Relaxed structures from a DFT study of Mg on Zn's site next to Si on Ga's site in InGaZnO4 (P2/m); Ga and Zn ordered in rows

They can include metastable forms, forms that only their symmetry keeps from distorting, and reference structures, such as a clean host or a free molecule. Many lattices were held, and may come from another functional. Learned potentials proposed many of the starting structures, and made any amorphous part.

A supercell with the defect (11 Ga, 12 In, 1 Mg, 48 O, 1 Si and 11 Zn atoms, charge +1), relaxed in r2SCAN:
84
Lattice="1.6403 4.7527 -8.5799 1.5974 -6.6892 -8.6074 -9.9304 5.6838 -0.0275" pbc="T T T"
Ga -1.725 0.911 -17.133
O -0.085 -0.067 -16.957
O -5.008 2.845 -16.885
O -1.747 0.9 -15.04
O -6.633 3.872 -15.028
Ga -5.012 2.858 -14.77
Zn -0.035 -0.029 -14.64
O -3.341 -0.068 -12.819
O -5.025 2.85 -12.818
O 1.649 -2.873 -12.674
O -0.001 -0.006 -12.656
O -1.697 2.841 -12.66
O -6.691 5.675 -12.684
In -4.99 0.902 -11.777
In -0.05 -1.938 -11.672
In -1.697 0.922 -11.657
In -6.668 3.776 -11.663
In 1.6 0.942 -11.557
In -3.349 3.772 -11.593
O -0.052 -3.851 -10.641
O -1.708 -0.99 -10.64
O -3.409 1.829 -10.641
O -6.648 1.852 -10.553
O -5.047 4.687 -10.584
O -6.683 7.58 -10.591
O 1.617 -1.004 -10.477
O -5.022 -0.927 -10.52
O -0.054 1.895 -10.493
O -1.667 4.725 -10.49
Si -6.684 1.85 -8.874
Zn -0.006 -3.833 -8.652
Zn -1.706 -0.98 -8.656
Zn -3.393 1.875 -8.653
Ga -5.059 -0.957 -8.589
Mg -8.329 -0.948 -8.642
Zn -5.005 4.684 -8.608
Zn -6.649 7.584 -8.617
Ga 1.606 -1.025 -8.549
O -8.055 1.043 -8.504
O -5.293 1.03 -8.473
Ga -0.053 1.884 -8.545
O -6.719 3.467 -8.492
Ga -1.678 4.729 -8.548
O -3.434 -1.935 -8.39
O 1.569 0.881 -8.355
O -0.015 -1.912 -8.254
O -1.678 0.959 -8.267
O -3.283 3.797 -8.268
O -0.045 3.781 -8.338
O -4.941 6.644 -8.255
O -5.047 -0.931 -6.508
O -8.281 4.657 -6.505
O 0.075 -3.83 -6.39
O -3.331 1.885 -6.366
O -0.07 1.861 -6.42
O -4.97 4.733 -6.379
O -1.726 4.718 -6.402
O -1.62 -0.955 -6.319
O -6.711 1.846 -6.263
O -6.575 7.646 -6.319
Ga -4.958 6.64 -6.154
Zn -3.356 -1.905 -6.066
Ga 0.003 -1.927 -6.129
Ga -1.69 0.932 -6.143
Ga -3.33 3.777 -6.121
Zn -0.002 3.813 -6.055
Zn -8.285 6.613 -6.094
Ga -8.27 0.949 -5.99
Zn -5.031 0.959 -5.956
Zn -6.632 3.741 -5.945
O 0.001 -1.925 -4.184
O -1.702 0.937 -4.196
O -3.333 3.779 -4.177
O -8.265 6.641 -4.1
O -4.974 0.937 -3.994
O -6.612 3.816 -3.989
In -1.671 -0.966 -3.068
In -0.034 1.877 -3.11
In -6.636 1.885 -2.983
In -3.32 1.889 -3.008
In -8.296 4.746 -3.013
In -4.96 4.749 -3.002
O -0.045 0.007 -2.008
O -4.959 2.847 -1.882

A supercell with the defect (11 Ga, 12 In, 1 Mg, 48 O, 1 Si and 11 Zn atoms, charge +1), relaxed in HSE06:
84
Lattice="1.6403 4.7527 -8.5799 1.5974 -6.6892 -8.6074 -9.9304 5.6838 -0.0275" pbc="T T T"
Ga -1.73 0.906 -17.141
O -0.094 -0.074 -16.963
O -5.006 2.843 -16.887
O -1.753 0.895 -15.036
O -6.627 3.875 -15.021
Ga -5.009 2.857 -14.76
Zn -0.036 -0.032 -14.634
O -3.346 -0.065 -12.81
O -5.028 2.846 -12.81
O 1.649 -2.874 -12.657
O -6.691 5.671 -12.682
O -0.002 -0.008 -12.644
O -1.695 2.841 -12.65
In -4.99 0.901 -11.767
In -0.051 -1.939 -11.668
In -1.697 0.922 -11.657
In -6.668 3.776 -11.659
In 1.6 0.942 -11.561
In -3.349 3.773 -11.6
O -0.057 -3.852 -10.652
O -1.712 -0.99 -10.652
O -3.405 1.833 -10.654
O -6.646 1.856 -10.551
O -5.044 4.689 -10.598
O -6.683 7.578 -10.607
O 1.618 -1.001 -10.481
O -5.021 -0.932 -10.524
O -0.051 1.894 -10.501
O -1.669 4.726 -10.499
Si -6.686 1.849 -8.873
Zn -0.009 -3.832 -8.659
Zn -1.71 -0.978 -8.664
Zn -3.386 1.883 -8.663
Mg -8.327 -0.952 -8.647
Ga -5.065 -0.969 -8.596
Ga 1.595 -1.024 -8.557
Ga -0.055 1.883 -8.555
Zn -4.996 4.687 -8.618
Ga -1.679 4.727 -8.56
Zn -6.65 7.582 -8.628
O -8.057 1.043 -8.513
O -5.295 1.024 -8.481
O -6.723 3.467 -8.497
O -3.441 -1.943 -8.395
O 1.562 0.878 -8.363
O -0.014 -1.91 -8.259
O -1.671 0.962 -8.272
O -3.276 3.802 -8.272
O -0.053 3.776 -8.348
O -4.939 6.647 -8.259
O -5.052 -0.937 -6.505
O -8.29 4.659 -6.503
O 0.081 -3.824 -6.378
O -3.319 1.893 -6.355
O -0.073 1.86 -6.415
O -4.959 4.74 -6.368
O -1.727 4.714 -6.395
O -1.613 -0.948 -6.313
O -6.716 1.842 -6.266
O -6.569 7.649 -6.312
Zn -3.354 -1.908 -6.061
Ga 0.004 -1.924 -6.123
Ga -1.684 0.935 -6.134
Ga -3.324 3.782 -6.11
Zn -8.286 6.617 -6.084
Ga -4.956 6.644 -6.144
Ga -8.268 0.95 -5.983
Zn -5.028 0.959 -5.957
Zn -0.003 3.812 -6.045
Zn -6.633 3.742 -5.946
O -0.002 -1.923 -4.179
O -1.699 0.936 -4.187
O -3.333 3.78 -4.169
O -8.265 6.645 -4.084
O -4.974 0.938 -3.989
O -6.613 3.816 -3.983
In -1.671 -0.966 -3.065
In -0.035 1.876 -3.103
In -6.636 1.885 -2.986
In -3.322 1.889 -3.012
In -8.296 4.745 -3.016
In -4.961 4.748 -3.005
O -0.042 0.003 -2.018
O -4.96 2.847 -1.89

A supercell with the defect (11 Ga, 12 In, 1 Mg, 48 O, 1 Si and 11 Zn atoms, charge +1), relaxed in PBEsol:
84
Lattice="1.6403 4.7527 -8.5799 1.5974 -6.6892 -8.6074 -9.9304 5.6838 -0.0275" pbc="T T T"
Ga -1.726 0.908 -17.133
O -0.085 -0.069 -16.95
O -5.004 2.837 -16.879
O -1.749 0.896 -15.037
O -6.636 3.865 -15.028
Ga -5.011 2.852 -14.76
Zn -0.035 -0.032 -14.646
O -3.349 -0.065 -12.81
O -5.026 2.844 -12.808
O 1.654 -2.875 -12.668
O 0 -0.007 -12.664
O -1.697 2.843 -12.665
O -6.664 5.681 -12.703
In -0.049 -1.937 -11.674
In -4.997 0.903 -11.745
In -1.697 0.922 -11.661
In -6.664 3.773 -11.651
In 1.605 0.943 -11.574
In -3.35 3.773 -11.604
O -0.06 -3.846 -10.638
O -1.708 -0.99 -10.641
O -3.4 1.834 -10.638
O -5.04 4.689 -10.582
O -6.685 7.581 -10.592
O 1.618 -0.993 -10.487
O -5.02 -0.945 -10.523
O -6.65 1.856 -10.517
O -0.052 1.893 -10.502
O -1.675 4.729 -10.498
Si -6.685 1.854 -8.803
Zn -0.013 -3.827 -8.654
Zn -1.707 -0.977 -8.661
Zn -3.386 1.878 -8.655
Mg 1.597 -6.642 -8.614
Ga -5.057 -0.97 -8.59
Ga 1.602 -1.014 -8.556
Ga -0.056 1.881 -8.553
Zn -5.001 4.689 -8.607
Ga -1.682 4.727 -8.554
Zn -6.649 7.583 -8.617
O -8.084 1.035 -8.499
O -5.267 1.014 -8.474
O -6.716 3.503 -8.489
O -3.427 -1.937 -8.379
O 1.57 0.887 -8.353
O -0.016 -1.907 -8.255
O -1.678 0.956 -8.266
O -3.286 3.798 -8.262
O -0.055 3.774 -8.343
O -4.944 6.644 -8.256
O -5.048 -0.933 -6.5
O -8.283 4.664 -6.5
O 0.073 -3.828 -6.392
O -6.709 1.846 -6.399
O -3.332 1.884 -6.366
O -0.067 1.862 -6.421
O -4.973 4.733 -6.377
O -1.72 4.716 -6.401
O -1.623 -0.955 -6.319
O -6.582 7.641 -6.321
Zn -3.356 -1.908 -6.069
Ga 0.002 -1.923 -6.131
Ga -1.687 0.933 -6.137
Ga -3.328 3.779 -6.121
Zn -8.289 6.617 -6.083
Ga -4.962 6.641 -6.145
Ga -8.266 0.948 -6.01
Zn -5.034 0.96 -5.966
Zn -6.636 3.736 -5.956
Zn -0.003 3.808 -6.046
O 0.001 -1.925 -4.186
O -1.696 0.942 -4.19
O -3.332 3.781 -4.178
O -8.264 6.647 -4.091
O -4.986 0.944 -4.011
O -6.613 3.799 -4.005
In -1.672 -0.965 -3.07
In -0.027 1.882 -3.081
In -6.634 1.885 -2.966
In -3.321 1.89 -3.019
In -8.295 4.743 -3.024
In -4.96 4.748 -3.012
O -0.044 -0.002 -2.01
O -4.957 2.849 -1.884

A supercell with the defect (11 Ga, 12 In, 1 Mg, 48 O, 1 Si and 11 Zn atoms, charge +1), relaxed in RPBE:
84
Lattice="1.6403 4.7527 -8.5799 1.5974 -6.6892 -8.6074 -9.9304 5.6838 -0.0275" pbc="T T T"
Ga -1.726 0.909 -17.133
O -0.084 -0.069 -16.954
O -5.015 2.845 -16.894
O -1.749 0.898 -15.03
O -6.64 3.864 -15.037
Ga -5.015 2.855 -14.759
Zn -0.033 -0.03 -14.648
O -3.347 -0.066 -12.812
O -5.027 2.849 -12.809
O 1.659 -2.876 -12.667
O 0.003 -0.004 -12.668
O -1.697 2.846 -12.667
O -6.658 5.682 -12.706
In -4.998 0.906 -11.751
In -0.048 -1.937 -11.679
In -1.696 0.923 -11.662
In 1.606 0.944 -11.574
In -6.664 3.771 -11.645
In -3.35 3.773 -11.601
O -0.061 -3.844 -10.634
O -1.705 -0.99 -10.64
O -3.402 1.83 -10.636
O -5.041 4.688 -10.575
O -6.687 7.581 -10.586
O 1.618 -0.993 -10.488
O -5.019 -0.942 -10.524
O -6.649 1.851 -10.507
O -0.054 1.894 -10.502
O -1.675 4.73 -10.498
Si -6.688 1.848 -8.794
Zn -0.009 -3.836 -8.651
Zn -1.707 -0.977 -8.66
Zn -3.394 1.87 -8.653
Mg 1.596 -6.639 -8.611
Ga -5.061 -0.966 -8.593
Ga 1.603 -1.016 -8.558
Ga -0.054 1.886 -8.555
Zn -5.012 4.684 -8.6
Ga -1.678 4.726 -8.555
Zn -6.654 7.586 -8.611
O -8.081 1.021 -8.504
O -5.269 1.016 -8.471
O -6.719 3.495 -8.491
O -3.43 -1.935 -8.385
O 1.57 0.886 -8.359
O -0.041 3.783 -8.351
O -0.016 -1.909 -8.26
O -1.678 0.959 -8.273
O -3.284 3.797 -8.269
O -4.945 6.644 -8.264
O -5.051 -0.934 -6.497
O -8.28 4.664 -6.495
O 0.073 -3.828 -6.391
O -6.712 1.846 -6.429
O -3.332 1.882 -6.363
O -0.066 1.865 -6.416
O -4.974 4.732 -6.374
O -1.717 4.715 -6.394
O -1.623 -0.955 -6.315
O -6.583 7.643 -6.314
Zn -3.358 -1.904 -6.07
Ga 0.004 -1.923 -6.128
Ga -1.685 0.934 -6.135
Ga -3.326 3.778 -6.122
Zn -8.29 6.615 -6.082
Ga -4.962 6.641 -6.144
Ga -8.265 0.947 -6.014
Zn -5.037 0.963 -5.969
Zn -6.634 3.732 -5.955
Zn 0.003 3.809 -6.044
O 0.005 -1.922 -4.185
O -1.693 0.944 -4.189
O -3.333 3.781 -4.18
O -8.267 6.645 -4.092
O -4.989 0.946 -4.014
O -6.614 3.797 -4.005
In -1.669 -0.964 -3.07
In -0.025 1.881 -3.071
In -6.634 1.885 -2.958
In -3.321 1.89 -3.02
In -8.296 4.745 -3.015
In -4.96 4.749 -3.011
O -0.046 -0.002 -1.993
O -4.955 2.85 -1.883
